Relaxed structures: Fm-3m Ag(100) on Pm-3m CsPbCl3(100)

4 cells of Ag(100) on 1 of CsPbCl3(100), with [01-1] along [010]; the film is strained by −2.6% and −2.6% in the plane and +3.5% along its normal. The learned potential PET-MAD placed the film on the substrate, for up to three pairs of terminations. DFT then relaxed up to 6 Å on each side of the interface, with the rest of the substrate held and the rest of the film rigid, and the same atoms of each slab alone.

The interface (Ag24Cl12Cs4Pb4), relaxed in r2SCAN+rVV10:
44
Lattice="5.6251 0 0 0 5.6251 0 0 0 46.08" pbc="T T F"
Cl 2.775 2.801 6.567
Cs 5.617 5.624 7.111
Pb 2.801 2.815 9.337
Cl 2.793 0.001 9.471
Cl 5.617 2.798 9.476
Cs 0 0 12.263
Cl 2.813 2.813 12.263
Cl 2.813 0 15.075
Cl 0 2.813 15.075
Pb 2.813 2.813 15.075
Cs 0 0 17.888
Cl 2.813 2.813 17.888
Cl 2.813 0 20.7
Cl 0 2.813 20.7
Pb 2.813 2.813 20.7
Cs 0.026 0.009 23.478
Cl 2.843 2.798 23.524
Cl 0.037 2.804 26.028
Cl 2.85 5.617 26.027
Pb 2.85 2.805 26.294
Ag 0.054 2.792 28.925
Ag 2.871 5.613 28.925
Ag 0.058 5.605 29.007
Ag 2.867 2.8 29.141
Ag 1.452 1.379 31.085
Ag 4.286 1.38 31.084
Ag 1.452 4.213 31.086
Ag 4.286 4.213 31.085
Ag 0.057 2.796 33.19
Ag 2.87 2.797 33.191
Ag 0.058 5.609 33.218
Ag 2.871 5.61 33.19
Ag 1.465 1.39 35.308
Ag 4.278 1.39 35.308
Ag 1.465 4.203 35.308
Ag 4.278 4.203 35.308
Ag 0.054 2.792 37.425
Ag 2.866 2.792 37.425
Ag 0.054 5.604 37.425
Ag 2.866 5.604 37.425
Ag 1.459 1.387 39.51
Ag 4.272 1.387 39.51
Ag 1.459 4.199 39.51
Ag 4.272 4.199 39.51

The strained slab of Fm-3m Ag(100) alone (Ag24), relaxed in r2SCAN+rVV10:
24
Lattice="5.6251 0 0 0 5.6251 0 0 0 24" pbc="T T F"
Ag 0.062 2.796 6.743
Ag 2.875 2.796 6.743
Ag 0.062 5.609 6.743
Ag 2.875 5.609 6.743
Ag 1.47 1.389 8.828
Ag 4.282 1.389 8.828
Ag 1.47 4.202 8.828
Ag 4.282 4.202 8.828
Ag 0.065 2.796 10.944
Ag 2.877 2.796 10.944
Ag 0.065 5.609 10.944
Ag 2.877 5.609 10.944
Ag 1.472 1.39 13.056
Ag 4.285 1.39 13.056
Ag 1.472 4.203 13.056
Ag 4.285 4.203 13.056
Ag 0.061 2.792 15.173
Ag 2.873 2.792 15.173
Ag 0.061 5.604 15.173
Ag 2.873 5.604 15.173
Ag 1.466 1.387 17.257
Ag 4.279 1.387 17.257
Ag 1.466 4.199 17.257
Ag 4.279 4.199 17.257

The interface (Ag24Cl12Cs4Pb4), relaxed in r2SCAN+rVV10:
44
Lattice="5.6251 0 0 0 5.6251 0 0 0 46.08" pbc="T T F"
Pb 2.801 2.806 6.622
Cl 5.622 2.8 7.015
Cl 2.805 5.62 7.015
Cl 2.81 2.803 9.296
Cs 5.623 5.618 9.343
Cl 2.813 0 12.168
Cl 0 2.813 12.168
Pb 2.813 2.813 12.168
Cs 0 0 14.98
Cl 2.813 2.813 14.98
Cl 2.813 0 17.793
Cl 0 2.813 17.793
Pb 2.813 2.813 17.793
Cs 0 0 20.605
Cl 2.813 2.813 20.605
Cl 2.857 0.017 23.287
Cl 0.032 2.84 23.301
Pb 2.845 2.829 23.465
Cs 0.058 0.038 25.627
Cl 2.853 2.795 26.266
Ag 1.614 2.809 28.899
Ag 4.447 2.8 28.917
Ag 1.621 5.621 29
Ag 4.436 5.613 29.013
Ag 0.222 1.414 31.032
Ag 3.03 1.41 31.039
Ag 0.221 4.194 31.032
Ag 3.029 4.2 31.039
Ag 1.623 5.617 33.138
Ag 4.441 5.617 33.133
Ag 1.625 2.805 33.152
Ag 4.442 2.805 33.151
Ag 0.221 1.399 35.256
Ag 3.034 1.399 35.256
Ag 0.221 4.211 35.256
Ag 3.034 4.211 35.256
Ag 1.623 2.8 37.373
Ag 4.435 2.8 37.373
Ag 1.623 5.613 37.373
Ag 4.435 5.613 37.373
Ag 0.215 1.395 39.457
Ag 3.028 1.395 39.457
Ag 0.215 4.208 39.457
Ag 3.028 4.208 39.457
